Relaxed structures: Fm-3m Ag(111) on Pnma GeSe(100)

12 cells of Ag(111) on 5 of GeSe(100), with [10-1] along [011]; the film is strained by +2.9% and −2.9% in the plane and +0.2% along its normal. The learned potential PET-MAD placed the film on the substrate, for up to three pairs of terminations. DFT then relaxed up to 6 Å on each side of the interface, with the rest of the substrate held and the rest of the film rigid, and the same atoms of each slab alone.

The strained slab of Fm-3m Ag(111) alone (Ag60), relaxed in r2SCAN+rVV10:
60
Lattice="3.7854 4.5711 0 -11.3563 9.1422 0 0 0 23.04" pbc="T T F"
Ag 1.701 2.19 6.818
Ag -1.139 2.571 6.819
Ag 3.592 4.475 6.816
Ag 0.753 4.856 6.819
Ag -2.086 5.237 6.818
Ag -4.925 5.618 6.818
Ag -0.193 7.523 6.815
Ag -3.032 7.902 6.817
Ag -5.87 8.284 6.817
Ag -8.712 8.666 6.817
Ag -3.979 10.57 6.817
Ag -6.817 10.948 6.82
Ag 0.381 3.233 9.179
Ag -2.459 3.613 9.177
Ag 2.273 5.518 9.177
Ag -0.565 5.901 9.178
Ag -3.407 6.281 9.177
Ag -6.245 6.662 9.178
Ag -1.512 8.565 9.177
Ag -4.351 8.947 9.178
Ag -7.191 9.327 9.178
Ag -10.031 9.707 9.179
Ag -5.297 11.613 9.178
Ag -8.137 11.995 9.175
Ag -0.005 1.621 11.521
Ag 1.888 3.907 11.521
Ag -0.951 4.288 11.521
Ag -3.79 4.669 11.521
Ag 0.942 6.573 11.521
Ag -1.897 6.954 11.521
Ag -4.736 7.335 11.521
Ag -7.575 7.716 11.521
Ag -2.844 9.621 11.521
Ag -5.683 10.002 11.521
Ag -8.522 10.383 11.521
Ag -6.629 12.668 11.521
Ag 1.509 2.291 13.862
Ag -1.33 2.672 13.862
Ag 3.402 4.577 13.862
Ag 0.563 4.958 13.862
Ag -2.276 5.339 13.862
Ag -5.115 5.72 13.862
Ag -0.384 7.624 13.862
Ag -3.223 8.005 13.862
Ag -6.062 8.386 13.862
Ag -8.901 8.767 13.862
Ag -4.169 10.672 13.862
Ag -7.008 11.053 13.862
Ag 0.187 3.336 16.225
Ag -2.652 3.716 16.225
Ag 2.08 5.621 16.225
Ag -0.759 6.002 16.225
Ag -3.598 6.383 16.225
Ag -6.437 6.764 16.225
Ag -1.705 8.669 16.225
Ag -4.544 9.05 16.225
Ag -7.383 9.43 16.225
Ag -10.223 9.811 16.225
Ag -5.491 11.716 16.225
Ag -8.33 12.097 16.225
